Relaxed point defects in CuLiGe4Al2N8 (P1)

Each is one defect in a periodic cell, named by the atoms that it adds and removes. Nearby atoms may have rearranged, and its site needn't be the most stable one. Unless it was free, the lattice is the bulk crystal's, which may come from another functional.

N in place of one Ge atom (Al8Cu4Ge15Li4N33, charge -4, atomic moments summing to 0.7 μB), loosely relaxed in r2SCAN:
64
Lattice="-6.2967 5.3828 -5.1048 -6.3012 -5.388 5.1049 -6.2968 5.3932 5.1159" pbc="T T T"
N -4.819 3.553 -3.335
N -7.764 3.535 -2.463
Ge -6.252 4.466 -2.549
N -10.877 1.849 -0.769
N -4.621 1.939 -0.773
N -7.958 1.664 -0.685
N -6.149 4.467 -0.655
N -10.9 7.209 -0.746
N -9.474 4.527 -0.529
Ge -7.812 3.56 -0.372
Ge -9.475 0.858 -0.069
Ge -3.143 0.998 -0.12
Al -10.996 3.573 -0.092
Ge -9.445 6.286 -0.063
Al -11.077 8.979 -0.11
Cu -6.223 0.816 -0.028
Al -4.671 3.645 -0.012
Cu -12.67 6.413 0.085
N -7.735 3.525 1.636
N -4.891 -1.869 1.82
N -7.802 -1.818 1.811
N -9.473 1.021 1.776
N -3.126 1.069 1.758
N -11.112 3.512 1.774
N -4.785 3.51 1.821
N -14.049 3.558 1.823
N -9.432 6.48 1.807
N -12.587 0.874 2.011
N -6.234 0.85 1.967
Li -3.066 -0.972 2.144
N -12.547 6.231 2.056
Al -7.848 1.819 2.403
Li -9.385 4.458 2.351
Li -9.447 -0.874 2.498
Ge -6.308 -0.921 2.498
Al -14.159 1.794 2.457
Ge -11.007 1.785 2.472
Ge -4.7 1.792 2.487
Ge -12.547 4.425 2.503
Ge -6.323 4.414 2.503
Al -14.155 7.152 2.533
Ge -11.004 7.232 2.489
N -7.885 1.591 4.163
N -7.974 -3.446 4.338
N -6.273 -1.092 4.348
N -10.923 1.81 4.313
N -14.311 1.858 4.328
N -6.169 4.414 4.274
N -9.653 4.693 4.349
N -12.59 4.242 4.354
N -15.739 4.47 4.531
N -9.435 -0.844 4.587
Ge -9.344 1.037 4.984
Cu -6.462 -4.646 5.113
Ge -7.87 -1.718 5.052
Cu -12.619 0.984 5.132
Al -10.961 3.525 5.058
Ge -14.182 3.585 5.05
N -9.09 3.811 5.316
N -9.437 1.065 6.891
N -12.597 0.879 7.123
Li -9.46 -0.888 7.551
Al -14.142 1.82 7.592
Ge -11.015 1.791 7.596

Li in place of one N atom (Al8Cu4Ge16Li5N31, charge +2), loosely relaxed in r2SCAN:
64
Lattice="-6.2967 5.3828 -5.1048 -6.3012 -5.388 5.1049 -6.2968 5.3932 5.1159" pbc="T T T"
N -4.82 3.55 -3.265
N -7.773 3.576 -3.217
Ge -6.273 4.457 -2.568
N -10.93 7.262 -0.75
N -4.565 1.82 -0.732
N -10.918 1.858 -0.687
N -7.972 1.862 -0.724
N -6.282 4.352 -0.703
N -9.447 4.542 -0.45
Ge -3.085 0.82 -0.067
Ge -9.45 6.379 -0.092
Ge -9.437 0.941 -0.032
Cu -6.239 0.909 0.011
Al -11.055 3.603 -0.048
Ge -7.85 3.588 -0.043
Al -4.692 3.581 -0.04
Al -11.022 8.996 -0.026
Li -9.446 4.637 1.649
N -7.76 -1.814 1.805
N -3.142 1.042 1.812
N -9.436 1.071 1.832
N -4.826 3.548 1.822
N -14.064 3.56 1.821
N -9.434 6.524 1.782
N -4.827 -1.848 1.894
N -11.078 3.562 1.874
N -7.81 3.58 1.864
N -12.601 0.861 2.044
N -6.276 0.88 2.039
N -12.572 6.27 2.032
Ge -11.044 1.765 2.45
Li -9.444 -0.889 2.481
Ge -6.319 -0.9 2.535
Li -3.16 -0.883 2.522
Al -14.176 1.817 2.472
Al -7.83 1.801 2.484
Ge -4.702 1.817 2.482
Ge -12.602 4.47 2.493
Ge -6.285 4.462 2.504
Al -14.151 7.198 2.517
Ge -10.999 7.206 2.52
Li -9.534 3.467 3.43
N -10.833 1.916 4.319
N -7.977 -3.508 4.354
N -6.334 -1.011 4.396
N -14.276 1.899 4.351
N -8.037 2.004 4.363
N -12.682 4.353 4.359
N -6.262 4.368 4.37
N -15.789 4.565 4.55
N -9.443 -0.826 4.556
Cu -6.354 -4.489 5.115
Ge -7.902 -1.78 5.067
Cu -12.618 0.94 5.125
Ge -9.415 0.95 5.092
Cu -6.372 0.968 5.1
Ge -14.269 3.642 5.058
Ge -7.815 3.737 5.161
Al -11.521 3.299 5.258
N -9.441 1.082 6.95
N -12.569 0.882 7.142
Li -9.454 -0.883 7.567
Al -14.157 1.835 7.601
Ge -11.001 1.786 7.681

Li in place of one N atom (Al8Cu4Ge16Li5N31, charge -2), loosely relaxed in r2SCAN:
64
Lattice="-6.2967 5.3828 -5.1048 -6.3012 -5.388 5.1049 -6.2968 5.3932 5.1159" pbc="T T T"
N -7.8 3.512 -3.262
N -4.846 3.572 -3.24
Ge -6.344 4.448 -2.564
N -7.835 1.336 -0.903
N -10.83 1.859 -0.73
N -4.664 1.899 -0.688
N -6.293 4.283 -0.736
N -9.61 4.642 -0.679
N -10.977 7.315 -0.733
Li -6.6 2.455 -0.204
Ge -9.354 0.913 -0.07
Al -11 3.597 -0.083
Ge -9.535 6.353 -0.053
Ge -3.185 0.94 -0.038
Cu -12.575 0.98 0.029
Al -4.67 3.723 -0.022
Al -11.057 9.024 0.004
Cu -6.254 0.404 0.094
Ge -8.024 4.097 0.439
N -7.765 -1.853 1.812
N -4.791 -1.864 1.808
N -9.415 1.059 1.823
N -3.16 1.105 1.819
N -11.076 3.541 1.804
N -14.08 3.563 1.803
N -4.906 3.589 1.825
N -9.489 6.511 1.833
N -6.259 0.857 2.024
N -12.526 6.246 1.977
N -12.605 0.883 2.069
Li -9.431 -0.881 2.441
Al -7.813 1.941 2.399
Ge -12.576 4.448 2.449
Ge -6.274 -0.958 2.473
Li -3.158 -0.879 2.461
Al -14.175 1.822 2.509
Ge -10.996 1.79 2.485
Ge -4.734 1.872 2.509
Li -9.446 4.595 2.524
Al -14.155 7.115 2.474
Ge -11.03 7.243 2.541
Ge -6.555 4.391 2.576
N -6.315 -1.093 4.343
N -7.98 1.911 4.324
N -12.587 4.111 4.277
N -8.027 -3.531 4.351
N -10.898 1.816 4.356
N -14.336 1.852 4.372
N -9.406 -0.843 4.515
N -6.294 4.44 4.511
N -15.791 4.479 4.614
N -9.452 4.539 4.571
Ge -7.88 -1.802 5.037
Ge -9.405 0.942 5.02
Cu -6.343 0.886 5.071
Al -11 3.546 5.06
Ge -14.219 3.575 5.057
Ge -7.851 3.626 5.088
Cu -12.608 0.867 5.165
N -9.446 1.047 6.87
N -12.538 0.89 7.206
Li -9.491 -0.864 7.619
Al -14.142 1.774 7.581
Ge -10.984 1.79 7.624

Li in place of one N atom (Al8Cu4Ge16Li5N31, charge -4), loosely relaxed in r2SCAN:
64
Lattice="-6.2967 5.3828 -5.1048 -6.3012 -5.388 5.1049 -6.2968 5.3932 5.1159" pbc="T T T"
N -4.792 3.533 -3.316
Ge -6.297 4.444 -2.669
N -7.936 1.694 -0.921
N -6.187 4.374 -0.876
N -9.659 4.622 -0.822
N -10.845 1.842 -0.699
N -4.622 1.839 -0.739
N -10.898 7.289 -0.74
Li -7.942 3.613 -0.551
Ge -9.315 0.93 -0.079
Al -10.946 3.615 -0.062
Al -4.776 3.603 -0.084
Ge -9.472 6.232 -0.091
Cu -12.578 0.92 -0.013
Ge -3.166 0.927 -0.036
Cu -12.501 6.19 -0.006
Al -10.959 8.994 -0.035
Cu -6.407 0.999 0.069
N -14.029 8.918 1.648
N -7.729 -1.882 1.825
N -4.764 -1.881 1.797
N -9.462 0.891 1.821
N -3.11 1.091 1.81
N -14.082 3.542 1.82
N -11.162 3.518 1.812
N -4.681 3.541 1.803
Ge -8.104 3.71 1.778
N -9.467 6.516 1.789
N -6.193 0.767 2.047
N -12.582 0.897 2.004
N -12.527 6.224 2.003
Li -3.109 -0.886 2.341
Al -14.127 7.194 2.402
Li -9.445 -0.983 2.468
Ge -6.222 -1.017 2.507
Al -7.825 1.606 2.546
Al -14.14 1.794 2.515
Ge -10.975 1.771 2.476
Ge -4.682 1.821 2.513
Ge -12.608 4.436 2.5
Ge -6.174 4.497 2.51
Ge -11.013 7.232 2.503
Li -9.818 4.735 2.678
N -8.004 -3.564 4.336
N -10.852 1.845 4.34
N -6.31 -1.155 4.361
N -7.921 1.677 4.439
N -14.282 1.833 4.382
N -12.593 4.25 4.355
N -6.167 4.408 4.421
N -9.433 -0.924 4.529
N -15.703 4.494 4.562
N -9.538 4.554 4.643
Ge -7.854 3.584 4.747
Ge -7.886 -1.835 5.048
Cu -12.621 0.74 5.148
Ge -9.449 0.857 5.055
Al -11.025 3.549 5.064
Ge -14.17 3.563 5.07
N -9.425 1.015 6.902
N -12.453 0.956 7.163
Li -9.4 -0.889 7.601
Al -14.122 1.723 7.572
Ge -10.914 1.823 7.658

Li in place of one N atom (Al8Cu4Ge16Li5N31, charge +1, atomic moments summing to 0.7 μB), loosely relaxed in r2SCAN:
64
Lattice="-6.2967 5.3828 -5.1048 -6.3012 -5.388 5.1049 -6.2968 5.3932 5.1159" pbc="T T T"
N -4.815 3.568 -3.277
N -7.744 3.55 -3.2
Ge -6.272 4.463 -2.57
N -4.657 1.932 -0.753
N -10.928 1.837 -0.709
N -7.979 1.857 -0.703
N -6.306 4.393 -0.697
N -10.924 7.255 -0.747
N -9.458 4.532 -0.44
Ge -3.311 0.759 -0.086
Al -11.072 3.575 -0.056
Ge -9.443 6.375 -0.096
Ge -9.453 0.929 -0.027
Cu -6.24 0.876 0.001
Ge -7.852 3.589 -0.036
Al -4.723 3.639 -0.035
Al -10.993 8.994 -0.029
Li -9.469 4.642 1.619
N -7.777 -1.833 1.826
N -3.168 1.036 1.809
N -9.45 1.078 1.842
N -4.838 3.55 1.827
N -14.083 3.55 1.815
N -9.457 6.523 1.782
N -4.814 -1.825 1.897
N -11.093 3.563 1.86
N -7.814 3.572 1.881
N -12.59 0.873 2.049
N -6.275 0.86 2.032
N -12.584 6.263 2.036
Li -9.45 -0.886 2.483
Ge -6.325 -0.927 2.53
Li -3.134 -0.887 2.528
Al -14.191 1.803 2.456
Ge -11.042 1.794 2.497
Al -7.826 1.771 2.495
Ge -4.709 1.814 2.489
Ge -12.619 4.463 2.484
Ge -6.287 4.469 2.528
Al -14.154 7.192 2.536
Ge -11.025 7.23 2.514
Li -9.426 3.539 3.378
N -14.268 1.88 4.342
N -12.682 4.346 4.349
N -8.088 -3.586 4.378
N -6.363 -1.087 4.384
N -7.939 1.866 4.374
N -10.792 2.041 4.359
N -6.225 4.347 4.378
N -9.467 -0.815 4.559
N -15.749 4.548 4.566
Cu -6.403 -4.499 5.11
Ge -7.951 -1.834 5.058
Cu -6.298 0.879 5.111
Cu -12.542 0.982 5.118
Ge -9.41 0.966 5.087
Ge -14.219 3.605 5.072
Ge -7.797 3.657 5.146
Al -11.191 3.682 5.185
N -9.442 1.083 6.951
N -12.59 0.887 7.149
Li -9.458 -0.883 7.579
Al -14.185 1.813 7.628
Ge -11.015 1.801 7.644

Li in place of one N atom (Al8Cu4Ge16Li5N31, charge -1, atomic moments summing to 0.6 μB), loosely relaxed in r2SCAN:
64
Lattice="-6.2967 5.3828 -5.1048 -6.3012 -5.388 5.1049 -6.2968 5.3932 5.1159" pbc="T T T"
N -7.79 3.533 -3.257
N -4.817 3.559 -3.252
Ge -6.313 4.451 -2.591
N -7.872 1.517 -0.836
N -6.279 4.281 -0.756
N -10.855 1.856 -0.731
N -4.639 1.908 -0.701
N -9.593 4.637 -0.684
N -10.973 7.316 -0.741
Li -6.455 2.443 -0.201
Ge -9.376 0.924 -0.063
Al -11.015 3.598 -0.084
Ge -9.538 6.359 -0.063
Ge -3.176 0.942 -0.042
Cu -12.592 0.97 0.028
Al -4.64 3.738 -0.033
Al -11.041 9.029 -0.005
Cu -6.323 0.394 0.112
Ge -8.039 3.97 0.272
N -7.775 -1.853 1.813
N -4.816 -1.876 1.812
N -9.403 1.105 1.826
N -3.157 1.096 1.817
N -11.081 3.547 1.804
N -14.083 3.561 1.803
N -4.919 3.574 1.809
N -9.473 6.47 1.822
N -6.271 0.876 2.026
N -12.546 6.255 2.007
N -12.589 0.884 2.064
Li -9.426 -0.871 2.444
Li -3.163 -0.885 2.44
Ge -12.582 4.449 2.445
Ge -6.286 -0.954 2.472
Al -14.168 1.815 2.501
Ge -10.998 1.804 2.5
Al -7.815 1.911 2.478
Ge -4.722 1.863 2.5
Li -9.453 4.558 2.517
Al -14.166 7.148 2.493
Ge -11.017 7.227 2.532
Ge -6.534 4.371 2.585
N -6.315 -1.076 4.341
N -12.595 4.129 4.278
N -8.022 -3.522 4.351
N -14.332 1.845 4.37
N -10.914 1.813 4.375
N -7.977 1.914 4.363
N -9.391 -0.822 4.518
N -6.286 4.432 4.505
N -15.773 4.501 4.599
N -9.454 4.54 4.575
Ge -7.874 -1.794 5.04
Ge -9.412 0.953 5.044
Cu -6.32 0.881 5.094
Ge -14.216 3.57 5.058
Al -11.007 3.551 5.064
Ge -7.851 3.639 5.099
Cu -12.669 0.797 5.161
N -9.451 1.048 6.896
N -12.575 0.858 7.193
Li -9.491 -0.87 7.61
Al -14.154 1.783 7.589
Ge -11.011 1.773 7.626

Li in place of one N atom (Al8Cu4Ge16Li5N31, charge -3, atomic moments summing to 0.6 μB), loosely relaxed in r2SCAN:
64
Lattice="-6.2967 5.3828 -5.1048 -6.3012 -5.388 5.1049 -6.2968 5.3932 5.1159" pbc="T T T"
N -7.726 3.521 -3.294
N -4.782 3.516 -3.318
Ge -6.223 4.461 -2.611
N -7.943 1.695 -0.88
Li -8.014 3.657 -0.87
N -9.723 4.656 -0.867
N -6.18 4.368 -0.826
N -10.852 1.841 -0.699
N -4.609 1.821 -0.737
N -10.904 7.294 -0.727
Ge -9.334 0.922 -0.064
Ge -3.136 0.917 -0.057
Al -10.96 3.616 -0.069
Al -4.761 3.589 -0.052
Ge -9.472 6.239 -0.089
Cu -12.574 0.912 -0.006
Cu -12.542 6.221 -0.016
Al -10.978 8.999 -0.044
Cu -6.395 1.028 0.096
Ge -8.024 3.669 1.45
N -7.726 -1.868 1.815
N -9.462 0.893 1.837
N -3.112 1.09 1.788
N -14.072 3.536 1.825
N -11.126 3.521 1.817
N -4.74 3.539 1.839
N -9.445 6.474 1.803
N -12.575 0.888 2.007
N -12.521 6.217 2
N -6.204 0.779 2.068
Li -3.16 -0.853 2.341
Li -9.432 -0.984 2.475
Ge -6.22 -1.01 2.507
Al -7.835 1.647 2.529
Al -14.142 1.789 2.511
Ge -10.975 1.771 2.48
Ge -4.681 1.808 2.528
Ge -12.591 4.427 2.498
Ge -6.262 4.476 2.525
Al -14.117 7.131 2.451
Ge -10.997 7.209 2.504
Li -9.713 4.668 2.622
N -7.991 -3.555 4.329
N -10.87 1.838 4.343
N -6.318 -1.136 4.364
N -14.284 1.836 4.377
N -7.956 1.787 4.414
N -12.578 4.262 4.352
N -6.255 4.362 4.433
N -9.429 -0.911 4.548
N -15.716 4.497 4.563
N -9.436 4.509 4.599
Al -11.007 3.549 5.046
Ge -7.831 3.568 5.042
Ge -7.881 -1.83 5.054
Ge -9.454 0.874 5.05
Ge -14.166 3.571 5.061
Cu -12.64 0.761 5.175
N -9.417 1.021 6.898
N -11.062 3.509 6.895
N -12.465 0.937 7.193
Li -9.419 -0.897 7.597
Al -14.115 1.755 7.565
Ge -10.917 1.819 7.654

Li in place of one Ge atom (Al8Cu4Ge15Li5N32, charge -3), loosely relaxed in r2SCAN:
64
Lattice="-6.2967 5.3828 -5.1048 -6.3012 -5.388 5.1049 -6.2968 5.3932 5.1159" pbc="T T T"
N -4.816 3.547 -3.301
N -7.825 3.57 -3.173
Ge -6.359 4.42 -2.652
N -7.988 1.829 -0.752
N -10.9 1.856 -0.768
N -4.63 1.894 -0.749
N -6.297 4.347 -0.746
N -10.907 7.231 -0.75
N -9.458 4.519 -0.555
Ge -9.454 0.91 -0.074
Ge -3.182 0.864 -0.097
Al -11.026 3.582 -0.072
Ge -7.866 3.586 -0.082
Al -4.735 3.615 -0.06
Ge -9.455 6.302 -0.063
Al -11.06 8.993 -0.072
Cu -6.301 0.866 -0.021
N -4.84 -1.853 1.795
N -7.789 -1.838 1.808
N -9.458 1.059 1.788
N -3.156 1.073 1.792
N -11.132 3.528 1.795
N -7.764 3.546 1.788
N -4.825 3.536 1.795
N -14.076 3.554 1.805
N -9.45 6.463 1.8
N -12.588 0.872 2.039
N -6.279 0.864 2.003
N -12.582 6.253 2.047
Li -3.136 -0.901 2.4
Li -9.464 -0.884 2.463
Ge -6.301 -0.934 2.472
Al -14.173 1.795 2.46
Ge -11.018 1.796 2.5
Al -7.872 1.815 2.521
Ge -4.716 1.816 2.482
Ge -12.591 4.451 2.485
Li -9.437 4.483 2.493
Ge -6.296 4.45 2.547
Al -14.178 7.248 2.456
Ge -11.018 7.214 2.509
N -6.312 -1.11 4.331
N -7.948 1.741 4.315
N -14.305 1.858 4.339
N -12.626 4.288 4.347
N -6.207 4.392 4.329
N -8.02 -3.521 4.351
N -10.916 1.851 4.364
N -15.736 4.512 4.547
N -9.575 4.579 4.452
N -9.471 -0.869 4.553
Ge -7.911 -1.79 5.034
Ge -9.387 0.958 5.016
Al -10.985 3.622 5.025
Li -7.9 3.626 5.034
Cu -6.342 -4.554 5.112
Cu -12.6 0.888 5.101
Cu -6.326 0.91 5.13
Ge -14.19 3.587 5.051
N -9.457 1.044 6.912
N -12.605 0.881 7.117
Li -9.468 -0.89 7.554
Al -14.171 1.803 7.604
Ge -11.021 1.8 7.584

Li in place of one Ge atom (Al8Cu4Ge15Li5N32, charge -2, atomic moments summing to 0.9 μB), loosely relaxed in r2SCAN:
64
Lattice="-6.2967 5.3828 -5.1048 -6.3012 -5.388 5.1049 -6.2968 5.3932 5.1159" pbc="T T T"
N -4.816 3.546 -3.299
N -7.82 3.567 -3.176
Ge -6.357 4.417 -2.645
N -10.916 1.836 -0.761
N -7.993 1.832 -0.749
N -4.635 1.89 -0.75
N -6.298 4.353 -0.74
N -10.912 7.225 -0.747
N -9.461 4.518 -0.554
Ge -9.448 0.9 -0.069
Ge -3.19 0.862 -0.091
Al -11.023 3.581 -0.071
Ge -7.869 3.59 -0.08
Al -4.736 3.611 -0.057
Ge -9.45 6.301 -0.059
Al -11.044 8.988 -0.066
Cu -6.305 0.879 -0.034
N -4.839 -1.855 1.805
N -7.788 -1.839 1.817
N -9.463 1.056 1.788
N -3.155 1.073 1.796
N -11.136 3.526 1.794
N -7.767 3.547 1.79
N -4.825 3.535 1.8
N -14.076 3.552 1.811
N -9.452 6.462 1.802
N -12.59 0.871 2.021
N -6.281 0.862 2.002
N -12.581 6.25 2.026
Li -3.134 -0.901 2.396
Li -9.464 -0.888 2.466
Ge -6.301 -0.935 2.478
Al -14.175 1.795 2.467
Ge -11.021 1.796 2.495
Al -7.876 1.812 2.5
Ge -4.715 1.813 2.478
Ge -12.593 4.449 2.491
Ge -6.297 4.445 2.536
Li -9.44 4.483 2.496
Al -14.18 7.249 2.462
Ge -11.018 7.214 2.508
N -7.956 1.742 4.305
N -6.198 4.4 4.334
N -8.012 -3.526 4.363
N -6.317 -1.08 4.351
N -14.295 1.854 4.351
N -10.909 1.85 4.363
N -12.624 4.296 4.353
N -15.732 4.507 4.548
N -9.57 4.579 4.456
N -9.471 -0.875 4.555
Ge -7.915 -1.792 5.044
Ge -9.395 0.943 5.023
Al -10.981 3.627 5.031
Li -7.9 3.622 5.04
Cu -6.307 -4.56 5.054
Cu -12.586 0.904 5.086
Cu -6.361 0.964 5.096
Ge -14.185 3.588 5.059
N -9.457 1.044 6.912
N -12.605 0.876 7.116
Li -9.466 -0.893 7.558
Al -14.176 1.802 7.607
Ge -11.022 1.798 7.577

Cu in place of one N atom (Al8Cu5Ge16Li4N31, charge +2), loosely relaxed in r2SCAN:
64
Lattice="-6.2967 5.3828 -5.1048 -6.3012 -5.388 5.1049 -6.2968 5.3932 5.1159" pbc="T T T"
N -7.779 3.561 -3.255
N -4.827 3.552 -3.289
Ge -6.28 4.472 -2.608
N -4.627 1.875 -0.752
N -10.927 7.251 -0.763
N -10.929 1.845 -0.688
N -7.98 1.849 -0.718
N -6.303 4.351 -0.737
N -9.451 4.528 -0.456
Ge -3.173 0.891 -0.098
Ge -7.845 3.574 -0.054
Ge -9.446 6.373 -0.103
Ge -9.451 0.928 -0.027
Cu -6.244 0.881 0.013
Al -11.055 3.583 -0.04
Al -4.718 3.611 -0.05
Cu -12.581 6.264 0.005
Al -11.002 8.99 -0.041
Li -9.418 4.607 1.539
N -7.78 -1.827 1.817
N -3.155 1.035 1.783
N -9.445 1.062 1.836
N -4.83 3.545 1.814
N -14.053 3.553 1.815
N -9.45 6.501 1.784
N -4.828 -1.845 1.885
N -11.044 3.596 1.939
N -7.806 3.58 1.87
N -12.576 0.885 2.041
N -6.298 0.875 2.037
N -12.588 6.269 2.037
Li -9.453 -0.894 2.478
Ge -6.327 -0.915 2.517
Li -3.157 -0.891 2.503
Al -14.17 1.808 2.459
Ge -11.007 1.789 2.513
Al -7.867 1.801 2.501
Ge -4.72 1.808 2.469
Ge -12.613 4.475 2.511
Ge -6.281 4.464 2.503
Al -14.168 7.19 2.527
Ge -11.02 7.216 2.501
Cu -9.537 4.233 3.702
N -14.278 1.885 4.34
N -8 -3.527 4.355
N -6.331 -1.05 4.385
N -10.888 1.841 4.385
N -7.963 1.822 4.393
N -12.675 4.334 4.371
N -6.268 4.333 4.367
N -15.767 4.552 4.55
N -9.45 -0.855 4.557
Cu -6.368 -4.514 5.118
Ge -7.905 -1.796 5.063
Cu -12.625 0.909 5.128
Ge -9.437 0.907 5.104
Ge -7.764 3.544 5.117
Ge -14.244 3.616 5.069
Al -11.31 3.44 5.19
N -9.451 1.069 6.96
N -12.581 0.879 7.153
Li -9.452 -0.894 7.574
Al -14.167 1.821 7.601
Ge -11.015 1.793 7.67

Cu in place of one N atom (Al8Cu5Ge16Li4N31, charge -2), loosely relaxed in r2SCAN:
64
Lattice="-6.2967 5.3828 -5.1048 -6.3012 -5.388 5.1049 -6.2968 5.3932 5.1159" pbc="T T T"
N -7.783 3.607 -3.291
N -4.811 3.576 -3.301
Ge -6.313 4.496 -2.62
N -10.884 1.86 -0.883
N -7.957 1.897 -0.913
N -4.625 1.865 -0.765
N -6.303 4.319 -0.756
N -10.893 7.264 -0.709
N -9.454 4.526 -0.546
Ge -9.392 0.939 -0.098
Ge -3.154 0.957 -0.077
Al -11.03 3.545 -0.087
Ge -7.882 3.556 -0.087
Al -10.989 9.046 -0.078
Cu -6.357 0.942 -0.011
Cu -12.508 0.956 -0.021
Al -4.757 3.585 -0.016
Ge -9.447 6.306 -0.028
N -4.837 -1.785 1.811
N -3.157 1.092 1.785
N -11.168 3.54 1.792
N -7.775 3.508 1.8
N -4.843 3.543 1.842
N -14.083 3.57 1.847
N -9.459 6.452 1.84
N -12.823 0.866 1.99
N -6.143 0.875 2.005
N -12.591 6.275 1.995
Cu -9.453 0.599 2.06
Al -14.21 7.215 2.345
Li -9.471 4.423 2.447
Ge -6.336 -0.912 2.475
Li -3.162 -0.868 2.465
Al -14.25 1.844 2.52
Ge -11.205 1.755 2.513
Ge -4.665 1.831 2.531
Ge -12.598 4.472 2.487
Ge -6.312 4.456 2.486
Ge -11.052 7.2 2.487
Al -7.689 1.756 2.57
Li -9.396 -1.478 2.788
N -7.994 -3.513 4.329
N -6.324 -1.075 4.344
N -14.31 1.868 4.378
N -11.041 1.955 4.431
N -7.866 1.986 4.432
N -12.63 4.371 4.354
N -6.287 4.381 4.352
N -15.738 4.505 4.394
N -9.453 4.57 4.542
N -9.471 -0.963 4.679
Ge -9.446 0.949 4.652
Ge -14.213 3.629 5.024
Ge -7.876 -1.796 5.092
Cu -12.622 0.849 5.086
Cu -6.286 0.851 5.074
Al -11.046 3.663 5.07
Ge -7.867 3.691 5.081
N -9.448 1.108 6.702
N -14.055 3.498 6.89
N -12.586 0.857 7.111
Li -9.464 -0.803 7.425
Ge -10.968 1.82 7.477
Al -14.13 1.768 7.579

Cu in place of one N atom (Al8Cu5Ge16Li4N31, charge -4), loosely relaxed in r2SCAN:
64
Lattice="-6.2967 5.3828 -5.1048 -6.3012 -5.388 5.1049 -6.2968 5.3932 5.1159" pbc="T T T"
N -7.792 3.516 -3.303
N -4.802 3.559 -3.263
Ge -6.326 4.436 -2.676
N -10.908 1.755 -0.792
N -8.008 1.778 -0.821
N -6.337 4.368 -0.801
N -4.662 2.075 -0.678
N -10.949 7.232 -0.746
N -9.444 4.5 -0.551
Al -11.034 3.512 -0.194
Ge -7.844 3.518 -0.162
Ge -9.449 0.857 -0.077
Ge -9.459 6.331 -0.13
Cu -6.231 0.899 -0.024
Ge -3.169 1.029 -0.006
Al -4.76 3.748 0.023
Al -11.031 8.937 -0.004
Cu -12.582 6.241 0.08
N -11.116 3.341 1.595
N -7.764 3.404 1.668
Li -9.438 4.44 1.736
N -9.455 6.556 1.708
N -9.436 0.94 1.798
N -7.824 -1.887 1.899
N -4.832 -1.884 1.862
N -3.144 1.246 1.907
N -4.937 3.659 1.89
N -12.617 0.858 2.018
N -6.276 0.857 2.013
N -13.881 3.699 1.961
N -12.52 6.271 2.063
Li -3.148 -0.832 2.344
Ge -11.009 1.743 2.449
Al -14.136 7.149 2.428
Ge -6.324 -0.953 2.476
Al -7.874 1.741 2.466
Al -14.115 1.936 2.49
Ge -4.762 1.903 2.497
Li -9.451 -0.95 2.558
Ge -6.542 4.484 2.613
Ge -10.979 7.21 2.589
Ge -12.093 4.536 2.753
Cu -9.649 4.673 3.895
N -6.256 -1.031 4.323
N -7.905 1.727 4.327
N -10.984 1.752 4.338
N -14.272 1.847 4.355
N -7.966 -3.326 4.489
N -6.272 4.263 4.451
N -9.428 -0.83 4.635
N -12.733 4.295 4.556
N -15.789 4.468 4.562
Ge -8.041 3.615 4.938
Ge -9.43 0.965 5.02
Cu -6.413 -4.547 5.07
Ge -14.263 3.54 5.144
Al -11.114 3.532 5.085
Ge -7.796 -1.648 5.215
Cu -12.629 0.848 5.151
N -9.442 1.054 6.889
N -12.64 0.877 7.147
Li -9.41 -0.896 7.591
Ge -11.028 1.744 7.576
Al -14.227 1.727 7.759

Cu in place of one N atom (Al8Cu5Ge16Li4N31, charge +1, atomic moments summing to 0.8 μB), loosely relaxed in r2SCAN:
64
Lattice="-6.2967 5.3828 -5.1048 -6.3012 -5.388 5.1049 -6.2968 5.3932 5.1159" pbc="T T T"
N -7.763 3.545 -3.261
N -4.817 3.561 -3.295
Ge -6.287 4.468 -2.624
N -4.684 1.958 -0.755
N -10.919 7.251 -0.76
N -10.921 1.836 -0.697
N -7.985 1.847 -0.725
N -6.316 4.384 -0.746
N -9.45 4.521 -0.454
Ge -3.278 0.898 -0.106
Ge -7.836 3.572 -0.059
Ge -9.445 6.367 -0.1
Ge -9.448 0.922 -0.026
Cu -6.256 0.879 0.009
Al -11.057 3.572 -0.042
Al -4.736 3.658 -0.045
Cu -12.525 6.207 0.029
Al -11.007 8.989 -0.043
Li -9.418 4.594 1.55
N -7.78 -1.832 1.82
N -3.166 1.049 1.788
N -9.442 1.064 1.838
N -14.056 3.554 1.817
N -4.832 3.556 1.819
N -9.453 6.5 1.788
N -4.819 -1.843 1.878
N -11.05 3.584 1.923
N -7.792 3.568 1.856
N -12.574 0.888 2.04
N -6.291 0.87 2.032
N -12.58 6.26 2.05
Li -9.451 -0.892 2.483
Ge -6.32 -0.922 2.513
Li -3.14 -0.891 2.488
Al -14.175 1.805 2.45
Ge -11.005 1.791 2.524
Al -7.86 1.794 2.521
Ge -4.721 1.816 2.474
Ge -12.607 4.468 2.513
Ge -6.286 4.465 2.52
Al -14.161 7.192 2.519
Ge -11.026 7.231 2.509
Cu -9.552 4.313 3.732
N -14.277 1.878 4.337
N -8.046 -3.538 4.369
N -6.33 -1.095 4.371
N -7.892 1.732 4.405
N -10.876 1.856 4.395
N -12.677 4.327 4.374
N -6.261 4.321 4.372
N -9.455 -0.851 4.561
N -15.761 4.544 4.554
Cu -6.381 -4.511 5.114
Ge -7.917 -1.809 5.061
Cu -12.612 0.923 5.136
Ge -9.41 0.914 5.093
Ge -7.814 3.523 5.073
Ge -14.237 3.604 5.072
Al -11.245 3.501 5.171
N -9.448 1.068 6.955
N -12.587 0.883 7.16
Li -9.45 -0.892 7.575
Al -14.175 1.819 7.621
Ge -11.012 1.794 7.659
